Relaxed structures from a DFT study of these cases:
- MoCl5 adsorbed on a full inhibitor layer of 3-hexyne (bound by hexyne → C6H9* + ½ H2; 3.2 per nm²) on bare Ru(0001)
- the reaction MoCl5 → MoCl4* + Cl* at a full inhibitor layer of 3-hexyne (bound by hexyne → C6H9* + ½ H2; 3.2 per nm²) on bare Ru(0001)
- MoCl5 adsorbed on a full inhibitor layer of 3-hexyne (bound by hexyne → C6H9* + ½ H2; 3.2 per nm²), less one molecule per cell, on bare Ru(0001)
- the reaction MoCl5 → MoCl4* + Cl* at a full inhibitor layer of 3-hexyne (bound by hexyne → C6H9* + ½ H2; 3.2 per nm²), less one molecule per cell, on bare Ru(0001)

They can include metastable forms and reference structures, such as a clean host or a free molecule. Learned potentials proposed many of the starting structures, and made any amorphous part.

A slab (C24Cl5H36MoRu100, net moment 2.1 μB), relaxed in r2SCAN+rVV10 with the first 50 atoms held:
166
Lattice="13.485 0 0 -6.7425 11.6784 0 0 0 27.5" pbc="T T F"
Ru 0 1.557 6
Ru 2.697 1.557 6
Ru 5.394 1.557 6
Ru 8.091 1.557 6
Ru 10.788 1.557 6
Ru -1.349 3.893 6
Ru 1.348 3.893 6
Ru 4.045 3.893 6
Ru 6.742 3.893 6
Ru 9.439 3.893 6
Ru -2.697 6.229 6
Ru 0 6.229 6
Ru 2.697 6.229 6
Ru 5.394 6.229 6
Ru 8.091 6.229 6
Ru -4.046 8.564 6
Ru -1.349 8.564 6
Ru 1.348 8.564 6
Ru 4.045 8.564 6
Ru 6.742 8.564 6
Ru -5.394 10.9 6
Ru -2.697 10.9 6
Ru 0 10.9 6
Ru 2.697 10.9 6
Ru 5.394 10.9 6
Ru 1.348 0.779 8.126
Ru 4.045 0.779 8.126
Ru 6.742 0.779 8.126
Ru 9.439 0.779 8.126
Ru 12.136 0.779 8.126
Ru 0 3.114 8.126
Ru 2.697 3.114 8.126
Ru 5.394 3.114 8.126
Ru 8.091 3.114 8.126
Ru 10.788 3.114 8.126
Ru -1.349 5.45 8.126
Ru 1.348 5.45 8.126
Ru 4.045 5.45 8.126
Ru 6.742 5.45 8.126
Ru 9.439 5.45 8.126
Ru -2.697 7.786 8.126
Ru 0 7.786 8.126
Ru 2.697 7.786 8.126
Ru 5.394 7.786 8.126
Ru 8.091 7.786 8.126
Ru -4.046 10.121 8.126
Ru -1.349 10.121 8.126
Ru 1.348 10.121 8.126
Ru 4.045 10.121 8.126
Ru 6.742 10.121 8.126
Ru 2.699 1.542 10.236
Ru -0.007 1.559 10.228
Ru 10.788 1.55 10.24
Ru 1.32 3.906 10.208
Ru 4.06 3.888 10.215
Ru 9.447 3.909 10.238
Ru -0.007 6.244 10.248
Ru 2.705 6.212 10.228
Ru -4.06 8.567 10.216
Ru -1.326 8.588 10.216
Ru 1.346 8.573 10.232
Ru 4.032 8.562 10.24
Ru 6.732 8.571 10.247
Ru -2.696 10.9 10.231
Ru 2.694 10.915 10.247
Ru 5.387 10.885 10.236
Ru 5.387 1.566 10.277
Ru 8.091 1.569 10.267
Ru -1.37 3.881 10.257
Ru 6.736 3.889 10.295
Ru -2.7 6.248 10.266
Ru 5.384 6.215 10.259
Ru 8.103 6.221 10.263
Ru -5.383 10.892 10.253
Ru -0.003 10.923 10.259
Ru 12.174 0.705 12.346
Ru 1.349 0.755 12.269
Ru 9.459 0.797 12.347
Ru 2.638 3.08 12.259
Ru 8.069 3.138 12.328
Ru 1.32 5.446 12.269
Ru -1.306 5.487 12.285
Ru 3.99 5.455 12.335
Ru 2.638 7.729 12.319
Ru -2.648 7.807 12.296
Ru -0.027 7.792 12.346
Ru 5.395 7.787 12.286
Ru 8.005 7.788 12.323
Ru 1.302 10.142 12.345
Ru 6.716 10.146 12.285
Ru -1.359 10.154 12.28
Ru 4.015 0.833 12.357
Ru 6.8 0.796 12.356
Ru 0.016 3.144 12.367
Ru 10.772 3.135 12.415
Ru 6.729 5.501 12.373
Ru 4.06 10.072 12.395
Ru -4.04 10.156 12.365
Ru 5.431 3.079 12.497
Ru 9.511 5.58 12.465
C -1.2 2.196 13.816
C 3.962 3.755 13.793
C -4.256 8.442 13.806
C 2.623 9.213 13.805
C 11.048 1.536 13.903
C 3.737 2.348 13.925
C 1.341 8.624 13.872
C -3.621 7.193 14.007
Cl 9.411 4.061 14.286
C 3.705 5.016 14.427
C -0.223 2.918 14.55
H 1.528 4.976 14.509
H 4.743 7.659 14.538
C 3.778 9.598 14.538
C -4.251 9.711 14.485
H 7.084 10.006 14.541
Cl 7.189 1.064 14.75
Cl 6.847 5.923 14.787
H 2.277 1.261 14.94
H 0.622 2.341 14.917
H -0.819 4.976 14.893
H 4.549 5.459 14.939
H -0.974 9.69 14.95
Mo 7.11 3.523 15.022
C 2.402 5.27 15.118
H 0.097 7.401 15.137
H -3.353 9.894 15.075
H 3.7 10.516 15.104
H -2.28 11.618 15.091
H 9.688 0.49 15.207
C 3.237 1.714 15.215
C 0.682 8.324 15.213
C 4.605 8.53 15.199
C -5.505 10.206 15.156
C 10.526 1.184 15.278
H -2.519 5.927 15.349
H -5.473 11.279 15.348
H 2.305 6.323 15.372
C -3.044 6.879 15.372
C -0.674 4.043 15.454
H -2.278 7.652 15.521
H 5.586 8.891 15.502
H 10.093 2.077 15.735
C -0.205 9.46 15.699
H 5.445 11.521 15.727
C 4.097 0.632 15.852
H 3.031 2.499 15.947
H -1.626 3.805 15.94
H 0.369 10.371 15.866
H 2.334 4.689 16.047
H 1.47 8.142 15.953
H 4.107 8.137 16.097
H 7.808 9.7 16.116
C 11.611 0.637 16.206
H 0.061 4.244 16.234
H 4.956 1.061 16.36
H 12.31 1.421 16.502
H 8.848 7.792 16.542
H 3.506 0.077 16.584
Cl 5.346 3.583 16.574
H 8.853 6.025 16.598
C 9.487 6.908 16.564
H -0.702 9.187 16.632
Cl 8.407 3.299 17.038
H 11.152 0.24 17.113
H -3.419 6.932 17.49

A slab (C24Cl5H36MoRu100, net moment 0.9 μB), relaxed in r2SCAN+rVV10 with the first 50 atoms held:
166
Lattice="13.485 0 0 -6.7425 11.6784 0 0 0 27.5" pbc="T T F"
Ru 0 1.557 6
Ru 2.697 1.557 6
Ru 5.394 1.557 6
Ru 8.091 1.557 6
Ru 10.788 1.557 6
Ru -1.349 3.893 6
Ru 1.348 3.893 6
Ru 4.045 3.893 6
Ru 6.742 3.893 6
Ru 9.439 3.893 6
Ru -2.697 6.229 6
Ru 0 6.229 6
Ru 2.697 6.229 6
Ru 5.394 6.229 6
Ru 8.091 6.229 6
Ru -4.046 8.564 6
Ru -1.349 8.564 6
Ru 1.348 8.564 6
Ru 4.045 8.564 6
Ru 6.742 8.564 6
Ru -5.394 10.9 6
Ru -2.697 10.9 6
Ru 0 10.9 6
Ru 2.697 10.9 6
Ru 5.394 10.9 6
Ru 1.348 0.779 8.126
Ru 4.045 0.779 8.126
Ru 6.742 0.779 8.126
Ru 9.439 0.779 8.126
Ru 12.136 0.779 8.126
Ru 0 3.114 8.126
Ru 2.697 3.114 8.126
Ru 5.394 3.114 8.126
Ru 8.091 3.114 8.126
Ru 10.788 3.114 8.126
Ru -1.349 5.45 8.126
Ru 1.348 5.45 8.126
Ru 4.045 5.45 8.126
Ru 6.742 5.45 8.126
Ru 9.439 5.45 8.126
Ru -2.697 7.786 8.126
Ru 0 7.786 8.126
Ru 2.697 7.786 8.126
Ru 5.394 7.786 8.126
Ru 8.091 7.786 8.126
Ru -4.046 10.121 8.126
Ru -1.349 10.121 8.126
Ru 1.348 10.121 8.126
Ru 4.045 10.121 8.126
Ru 6.742 10.121 8.126
Ru 2.698 1.547 10.236
Ru -0.015 1.566 10.229
Ru 8.094 1.559 10.233
Ru 1.323 3.908 10.212
Ru 4.065 3.89 10.224
Ru 9.439 3.883 10.244
Ru -2.686 6.246 10.232
Ru 2.705 6.216 10.232
Ru -4.048 8.557 10.248
Ru -1.335 8.585 10.22
Ru 1.346 8.571 10.236
Ru 4.043 8.56 10.246
Ru -2.692 10.897 10.236
Ru 2.692 10.913 10.246
Ru 5.383 10.89 10.236
Ru 10.787 1.548 10.256
Ru 5.381 1.569 10.274
Ru -1.364 3.879 10.256
Ru 6.735 3.891 10.277
Ru -0.007 6.241 10.252
Ru 5.391 6.214 10.264
Ru 8.081 6.237 10.253
Ru 6.75 8.557 10.266
Ru -5.383 10.894 10.252
Ru -0.015 10.914 10.254
Ru 12.141 0.731 12.348
Ru 1.341 0.783 12.26
Ru 6.782 0.783 12.339
Ru 9.442 0.824 12.343
Ru 2.627 3.082 12.272
Ru 8.06 3.111 12.312
Ru 9.47 5.442 12.252
Ru -1.313 5.518 12.272
Ru 1.322 5.453 12.273
Ru 3.996 5.465 12.338
Ru 2.659 7.736 12.323
Ru -2.646 7.776 12.337
Ru 5.39 7.777 12.289
Ru 1.3 10.146 12.336
Ru 6.709 10.147 12.281
Ru -1.358 10.158 12.286
Ru 4.033 0.855 12.355
Ru 0.022 3.164 12.374
Ru 6.763 5.509 12.408
Ru -0.017 7.791 12.359
Ru 8.1 7.84 12.376
Ru 4.062 10.073 12.389
Ru -4.078 10.216 12.373
Ru 5.439 3.096 12.479
Ru 10.735 3.154 12.487
C -1.172 2.183 13.842
C 3.952 3.759 13.775
C 2.612 9.282 13.798
C 3.787 2.346 13.927
C 1.364 8.619 13.865
C 11.06 1.571 13.957
C -4.416 8.844 13.97
C -3.413 7.912 14.155
Cl 9.843 4.477 14.372
C 3.746 5.018 14.43
H 6.651 10.188 14.371
C 3.769 9.639 14.542
C -4.64 10.125 14.529
C -0.183 2.922 14.55
H 1.574 5.024 14.552
Cl 7.388 1.24 14.655
Cl 6.971 6.128 14.742
H 4.556 7.634 14.664
Mo 7.438 3.767 14.794
H 0.693 2.359 14.867
H 4.615 5.424 14.935
H 0.654 0.007 14.984
H -0.815 4.958 14.988
C -5.988 10.598 14.97
H 2.406 1.246 15.059
C 2.462 5.294 15.149
H -0.697 9.992 15.083
H 3.734 10.589 15.058
H -2.159 11.609 15.068
H -0.003 7.556 15.158
C 0.727 8.37 15.224
H -3.835 10.488 15.162
H 9.702 0.546 15.277
C 10.525 1.255 15.335
C 3.377 1.717 15.253
C 4.518 8.551 15.266
H 2.39 6.346 15.411
H -2.289 6.589 15.411
C -0.603 4.017 15.51
C -2.902 7.489 15.494
H 5.537 8.836 15.519
H 10.067 2.166 15.73
H -2.202 8.302 15.741
C 4.305 0.659 15.835
C 0.074 9.63 15.772
H 1.507 8.041 15.919
H 0.803 10.433 15.887
H 3.214 2.506 15.991
H 7.285 10.238 15.988
H 5.287 11.508 16.015
H -1.51 3.746 16.058
H 2.401 4.708 16.076
H 5.217 1.103 16.219
H 0.183 4.215 16.237
H 4.015 8.288 16.207
C 11.565 0.762 16.336
Cl 5.632 3.582 16.293
H 12.359 1.491 16.497
H 8.981 6.447 16.536
C -3.915 7.357 16.629
H 3.804 0.139 16.656
H -4.595 8.21 16.652
H -0.386 9.44 16.745
Cl 8.615 3.627 16.924
H 11.074 0.586 17.295
H -3.392 7.312 17.586

A slab (C24H36Ru100), relaxed in r2SCAN+rVV10 with the first 50 atoms held:
160
Lattice="13.485 0 0 -6.7425 11.6784 0 0 0 25" pbc="T T F"
Ru 0 1.557 6
Ru 2.697 1.557 6
Ru 5.394 1.557 6
Ru 8.091 1.557 6
Ru 10.788 1.557 6
Ru -1.349 3.893 6
Ru 1.348 3.893 6
Ru 4.045 3.893 6
Ru 6.742 3.893 6
Ru 9.439 3.893 6
Ru -2.697 6.229 6
Ru 0 6.229 6
Ru 2.697 6.229 6
Ru 5.394 6.229 6
Ru 8.091 6.229 6
Ru -4.046 8.564 6
Ru -1.349 8.564 6
Ru 1.348 8.564 6
Ru 4.045 8.564 6
Ru 6.742 8.564 6
Ru -5.394 10.9 6
Ru -2.697 10.9 6
Ru 0 10.9 6
Ru 2.697 10.9 6
Ru 5.394 10.9 6
Ru 1.348 0.779 8.126
Ru 4.045 0.779 8.126
Ru 6.742 0.779 8.126
Ru 9.439 0.779 8.126
Ru 12.136 0.779 8.126
Ru 0 3.114 8.126
Ru 2.697 3.114 8.126
Ru 5.394 3.114 8.126
Ru 8.091 3.114 8.126
Ru 10.788 3.114 8.126
Ru -1.349 5.45 8.126
Ru 1.348 5.45 8.126
Ru 4.045 5.45 8.126
Ru 6.742 5.45 8.126
Ru 9.439 5.45 8.126
Ru -2.697 7.786 8.126
Ru 0 7.786 8.126
Ru 2.697 7.786 8.126
Ru 5.394 7.786 8.126
Ru 8.091 7.786 8.126
Ru -4.046 10.121 8.126
Ru -1.349 10.121 8.126
Ru 1.348 10.121 8.126
Ru 4.045 10.121 8.126
Ru 6.742 10.121 8.126
Ru 10.788 1.555 10.23
Ru -1.355 3.89 10.24
Ru 1.344 3.896 10.237
Ru 4.044 3.88 10.222
Ru 6.751 3.901 10.237
Ru 9.436 3.905 10.229
Ru 2.709 6.207 10.238
Ru -4.046 8.561 10.216
Ru -1.335 8.575 10.25
Ru 1.353 8.564 10.233
Ru 4.034 8.559 10.239
Ru 6.734 8.569 10.245
Ru -2.705 10.893 10.236
Ru -0.002 10.915 10.246
Ru 5.391 10.896 10.243
Ru -0.012 1.549 10.254
Ru 2.689 1.559 10.256
Ru 5.391 1.559 10.262
Ru 8.098 1.563 10.252
Ru -2.691 6.237 10.258
Ru -0.001 6.243 10.255
Ru 5.382 6.222 10.252
Ru 8.102 6.241 10.262
Ru -5.383 10.89 10.256
Ru 2.697 10.915 10.254
Ru 1.354 0.746 12.298
Ru 6.805 0.773 12.3
Ru 8.063 3.147 12.287
Ru 10.737 3.197 12.34
Ru -1.313 5.465 12.296
Ru 1.324 5.452 12.274
Ru 6.758 5.452 12.29
Ru 2.677 7.715 12.347
Ru 5.424 7.766 12.292
Ru 6.72 10.14 12.287
Ru -1.34 10.181 12.283
Ru 12.142 0.731 12.39
Ru 4.057 0.833 12.365
Ru 9.432 0.821 12.369
Ru 0.012 3.136 12.387
Ru 2.617 3.067 12.362
Ru 5.498 3.068 12.36
Ru 4.053 5.452 12.376
Ru 9.447 5.504 12.371
Ru -2.604 7.754 12.365
Ru -0.015 7.793 12.365
Ru 8.009 7.766 12.358
Ru -4.033 10.143 12.375
Ru 4.074 10.091 12.398
Ru 1.305 10.177 12.361
C 4.075 3.765 13.75
C 12.13 2.266 13.821
C -4.037 8.466 13.758
C 2.647 9.242 13.798
C 10.824 1.726 13.872
C 4.059 2.342 13.891
C -4.051 7.044 13.901
C 1.367 8.639 13.859
C -0.364 2.997 14.544
C 4.078 4.986 14.507
C -3.986 9.697 14.504
C 3.755 9.734 14.547
H 4.861 7.876 14.736
H -1.461 4.847 14.755
H 1.956 5.127 14.812
H 7.387 9.927 14.844
H -3.012 9.915 14.947
H 0.433 2.403 14.994
H 5.036 5.248 14.958
H 3.59 10.681 15.048
H 9.315 0.778 15.091
H 7.41 5.572 15.14
H -0.101 7.659 15.107
H -0.626 10.115 15.104
H 6.223 1.211 15.221
C 10.144 1.488 15.212
C 0.696 8.404 15.205
H 3.778 0.702 15.255
C 4.127 1.738 15.283
C -0.77 4.217 15.333
C 2.885 5.361 15.344
H 9.874 5.475 15.306
C 9.376 6.449 15.296
C 4.632 8.782 15.318
C -5.15 10.156 15.345
H 9.664 2.433 15.496
H -5.12 11.238 15.505
H 0.091 4.828 15.605
H 2.887 6.428 15.565
H 5.575 9.253 15.599
H 7.398 7.233 15.742
C 7.939 6.285 15.783
C 0.126 9.696 15.781
C 5.542 1.79 15.853
H 3.438 2.293 15.933
H 5.916 2.816 15.882
H 1.439 7.984 15.892
H 0.908 10.451 15.898
H 11.733 0.204 15.957
H -3.552 7.107 15.977
H 4.138 8.452 16.243
C 11.1 1.021 16.309
H -1.29 3.943 16.262
H 2.872 4.816 16.299
H -5.159 9.667 16.329
H 11.762 1.829 16.621
H 7.917 5.908 16.809
H -0.337 9.516 16.754
H 5.568 1.377 16.864
H 10.545 0.678 17.185

A slab (C24Cl5H36MoRu100, net moment 1.1 μB), relaxed in r2SCAN+rVV10 with the first 50 atoms held:
166
Lattice="13.485 0 0 -6.7425 11.6784 0 0 0 27.5" pbc="T T F"
Ru 0 1.557 6
Ru 2.697 1.557 6
Ru 5.394 1.557 6
Ru 8.091 1.557 6
Ru 10.788 1.557 6
Ru -1.349 3.893 6
Ru 1.348 3.893 6
Ru 4.045 3.893 6
Ru 6.742 3.893 6
Ru 9.439 3.893 6
Ru -2.697 6.229 6
Ru 0 6.229 6
Ru 2.697 6.229 6
Ru 5.394 6.229 6
Ru 8.091 6.229 6
Ru -4.046 8.564 6
Ru -1.349 8.564 6
Ru 1.348 8.564 6
Ru 4.045 8.564 6
Ru 6.742 8.564 6
Ru -5.394 10.9 6
Ru -2.697 10.9 6
Ru 0 10.9 6
Ru 2.697 10.9 6
Ru 5.394 10.9 6
Ru 1.348 0.779 8.126
Ru 4.045 0.779 8.126
Ru 6.742 0.779 8.126
Ru 9.439 0.779 8.126
Ru 12.136 0.779 8.126
Ru 0 3.114 8.126
Ru 2.697 3.114 8.126
Ru 5.394 3.114 8.126
Ru 8.091 3.114 8.126
Ru 10.788 3.114 8.126
Ru -1.349 5.45 8.126
Ru 1.348 5.45 8.126
Ru 4.045 5.45 8.126
Ru 6.742 5.45 8.126
Ru 9.439 5.45 8.126
Ru -2.697 7.786 8.126
Ru 0 7.786 8.126
Ru 2.697 7.786 8.126
Ru 5.394 7.786 8.126
Ru 8.091 7.786 8.126
Ru -4.046 10.121 8.126
Ru -1.349 10.121 8.126
Ru 1.348 10.121 8.126
Ru 4.045 10.121 8.126
Ru 6.742 10.121 8.126
Ru -0.004 1.55 10.226
Ru 2.696 1.546 10.241
Ru 10.79 1.548 10.236
Ru -1.368 3.893 10.239
Ru 1.325 3.903 10.202
Ru 4.057 3.882 10.209
Ru 9.434 3.907 10.236
Ru -0.009 6.245 10.247
Ru 2.707 6.205 10.21
Ru -4.061 8.565 10.215
Ru -1.327 8.583 10.22
Ru 1.346 8.565 10.232
Ru 6.734 8.57 10.241
Ru -2.699 10.906 10.237
Ru 5.383 10.89 10.245
Ru 5.369 1.592 10.276
Ru 8.094 1.577 10.265
Ru 6.734 3.881 10.299
Ru -2.701 6.241 10.268
Ru 5.384 6.21 10.253
Ru 8.11 6.212 10.265
Ru 4.028 8.564 10.25
Ru -5.384 10.894 10.25
Ru 0.006 10.908 10.254
Ru 2.698 10.903 10.269
Ru 12.161 0.709 12.346
Ru 1.348 0.752 12.276
Ru 6.752 0.782 12.273
Ru 0.023 3.147 12.343
Ru 2.64 3.077 12.276
Ru 10.791 3.122 12.327
Ru 1.321 5.445 12.256
Ru -1.313 5.478 12.289
Ru 3.981 5.464 12.329
Ru 2.654 7.703 12.32
Ru -2.643 7.793 12.305
Ru -0.033 7.793 12.338
Ru 5.397 7.798 12.273
Ru 8.022 7.797 12.317
Ru -1.386 10.142 12.271
Ru 6.71 10.137 12.284
Ru 4.016 0.835 12.356
Ru 9.469 0.83 12.421
Ru 8.094 3.147 12.386
Ru 6.721 5.52 12.371
Ru 4.082 10.068 12.411
Ru -4.038 10.158 12.369
Ru 1.271 10.17 12.437
Ru 9.516 5.556 12.508
Ru 5.473 3.089 12.722
C -1.251 2.287 13.773
C 3.898 3.849 13.82
C -4.211 8.451 13.795
C 2.632 9.092 13.8
C 1.32 8.558 13.875
C 11.05 1.547 13.951
C 3.758 2.426 13.958
C -3.666 7.152 14.003
Cl 7.907 0.083 14.207
Cl 9.1 4.058 14.379
C 3.6 5.115 14.418
C -0.257 3 14.507
H 1.416 5.124 14.462
C -4.179 9.714 14.491
C 3.7 9.656 14.552
H 7.165 9.971 14.618
Cl 6.723 6.148 14.697
Mo 6.751 3.783 14.813
H -0.891 5.064 14.763
H 4.729 7.788 14.804
H 0.55 2.407 14.931
H 4.415 5.615 14.921
H -1.064 9.551 14.911
H 4.606 0.013 14.971
H 2.414 1.312 15.121
C 2.292 5.321 15.108
H -3.264 9.896 15.054
H 3.471 10.591 15.053
H 0.15 7.308 15.166
C 0.66 8.275 15.226
C -5.413 10.218 15.193
C 3.394 1.776 15.278
H -5.393 11.301 15.326
C 10.719 1.272 15.41
C -0.723 4.156 15.363
H -2.648 5.85 15.372
C -3.142 6.818 15.388
C 4.557 8.717 15.354
H 9.818 0.677 15.506
H 2.218 6.338 15.481
H -2.357 7.561 15.57
H 5.524 9.146 15.615
H 5.531 11.452 15.601
C -0.34 9.322 15.705
C 4.373 0.722 15.771
H 10.462 2.224 15.884
H -1.671 3.919 15.856
H 3.276 2.549 16.042
H 2.196 4.633 15.957
H 1.45 8.172 15.979
H 0.14 10.252 16.001
H 5.306 1.18 16.094
H 0.001 4.409 16.137
C 11.864 0.608 16.172
H -5.534 9.764 16.186
Cl 7.632 2.195 16.314
H 4.056 8.442 16.293
H 12.679 1.304 16.375
H 8.728 7.754 16.513
H 3.948 0.174 16.616
H 8.701 5.994 16.568
C 9.356 6.864 16.553
H -0.891 8.939 16.567
Cl 5.314 4.121 16.697
H 11.501 0.23 17.13
H -3.577 6.88 17.495

A slab (C24Cl5H36MoRu100, net moment 0.8 μB), relaxed in r2SCAN+rVV10 with the first 50 atoms held:
166
Lattice="13.485 0 0 -6.7425 11.6784 0 0 0 27.5" pbc="T T F"
Ru 0 1.557 6
Ru 2.697 1.557 6
Ru 5.394 1.557 6
Ru 8.091 1.557 6
Ru 10.788 1.557 6
Ru -1.349 3.893 6
Ru 1.348 3.893 6
Ru 4.045 3.893 6
Ru 6.742 3.893 6
Ru 9.439 3.893 6
Ru -2.697 6.229 6
Ru 0 6.229 6
Ru 2.697 6.229 6
Ru 5.394 6.229 6
Ru 8.091 6.229 6
Ru -4.046 8.564 6
Ru -1.349 8.564 6
Ru 1.348 8.564 6
Ru 4.045 8.564 6
Ru 6.742 8.564 6
Ru -5.394 10.9 6
Ru -2.697 10.9 6
Ru 0 10.9 6
Ru 2.697 10.9 6
Ru 5.394 10.9 6
Ru 1.348 0.779 8.126
Ru 4.045 0.779 8.126
Ru 6.742 0.779 8.126
Ru 9.439 0.779 8.126
Ru 12.136 0.779 8.126
Ru 0 3.114 8.126
Ru 2.697 3.114 8.126
Ru 5.394 3.114 8.126
Ru 8.091 3.114 8.126
Ru 10.788 3.114 8.126
Ru -1.349 5.45 8.126
Ru 1.348 5.45 8.126
Ru 4.045 5.45 8.126
Ru 6.742 5.45 8.126
Ru 9.439 5.45 8.126
Ru -2.697 7.786 8.126
Ru 0 7.786 8.126
Ru 2.697 7.786 8.126
Ru 5.394 7.786 8.126
Ru 8.091 7.786 8.126
Ru -4.046 10.121 8.126
Ru -1.349 10.121 8.126
Ru 1.348 10.121 8.126
Ru 4.045 10.121 8.126
Ru 6.742 10.121 8.126
Ru 10.785 1.545 10.24
Ru -0.01 1.56 10.234
Ru -1.35 3.891 10.229
Ru 1.344 3.902 10.216
Ru 4.046 3.881 10.227
Ru 6.759 3.914 10.243
Ru -2.698 6.228 10.248
Ru 5.386 6.224 10.236
Ru 8.111 6.247 10.229
Ru -1.333 8.563 10.231
Ru 1.355 8.56 10.236
Ru -2.698 10.901 10.227
Ru -0.009 10.917 10.233
Ru 5.378 1.542 10.257
Ru 2.702 1.559 10.25
Ru 8.09 1.555 10.268
Ru 9.424 3.904 10.266
Ru -0.001 6.237 10.255
Ru 2.68 6.226 10.251
Ru -4.04 8.555 10.265
Ru 4.039 8.566 10.258
Ru 6.756 8.553 10.267
Ru -5.378 10.898 10.257
Ru 2.693 10.905 10.254
Ru 5.384 10.897 10.253
Ru 1.333 0.784 12.274
Ru 6.789 0.767 12.306
Ru 9.478 0.805 12.343
Ru 2.693 3.075 12.325
Ru 5.409 3.132 12.307
Ru 10.765 3.105 12.325
Ru 1.332 5.429 12.278
Ru 9.475 5.404 12.346
Ru -1.324 5.491 12.275
Ru 3.995 5.459 12.31
Ru 6.752 5.498 12.297
Ru -2.632 7.74 12.348
Ru 2.709 7.714 12.341
Ru 5.395 7.753 12.296
Ru -1.341 10.151 12.269
Ru 6.716 10.162 12.283
Ru 12.141 0.743 12.374
Ru 8.098 3.097 12.357
Ru 0.021 3.156 12.359
Ru 0.001 7.774 12.359
Ru 8.112 7.839 12.415
Ru 1.305 10.142 12.352
Ru 4.06 10.08 12.389
Ru -4.113 10.227 12.371
Ru 4.046 0.831 12.599
C -1.342 2.358 13.816
C 2.517 9.449 13.84
C 10.939 1.657 13.945
C 4.257 3.498 13.942
C 1.456 8.517 13.856
C -4.374 8.907 13.968
C 3.536 2.286 14.092
H 4.485 5.664 14.167
C -3.353 8.008 14.175
H 6.529 9.98 14.311
Cl 6.599 6.892 14.417
Cl -1.664 11.185 14.371
C -0.317 3.083 14.496
Mo 6.627 4.282 14.499
C -4.755 10.151 14.518
Cl 7.32 1.969 14.562
C 3.652 9.818 14.595
C 4.413 4.681 14.735
Cl 9.107 4.818 14.683
H -1.368 4.96 14.673
C 7.325 10.46 14.934
H 3.707 10.852 14.898
H 0.444 2.471 14.971
H -0.114 7.538 14.967
H -6.373 11.529 14.99
H 2.187 1.066 15.233
C -0.654 4.346 15.243
H 4.054 7.811 15.246
C 0.842 8.041 15.163
H -4.005 10.621 15.154
H 9.527 0.759 15.32
C 10.368 1.454 15.339
C 2.876 1.899 15.395
H 0.239 4.95 15.419
H -2.405 6.62 15.495
C -2.878 7.602 15.533
H 9.933 2.416 15.634
H 1.509 7.261 15.552
C 4.206 8.835 15.588
H 2.262 2.756 15.692
H 2.581 5.088 15.779
H -2.07 8.318 15.755
H 5.269 8.969 15.777
H 0 9.93 15.808
H 7.132 10.026 15.926
C 3.648 4.965 16.002
H 11.852 0.059 16.118
H -1.127 4.134 16.212
C 0.647 9.144 16.196
C 11.387 1.009 16.385
H 4.197 0.55 16.497
H 12.183 1.743 16.508
H 4.014 5.882 16.465
H 8.736 6.982 16.451
H 1.598 9.605 16.467
C 3.828 1.572 16.552
H 4.697 2.233 16.56
C -3.92 7.66 16.65
H 3.693 8.952 16.551
H 3.765 4.168 16.734
H -4.317 8.67 16.766
Cl 6.7 4.43 16.885
H 0.195 8.738 17.103
H 10.891 0.883 17.349
H 3.307 1.689 17.505
H -3.467 7.366 17.598
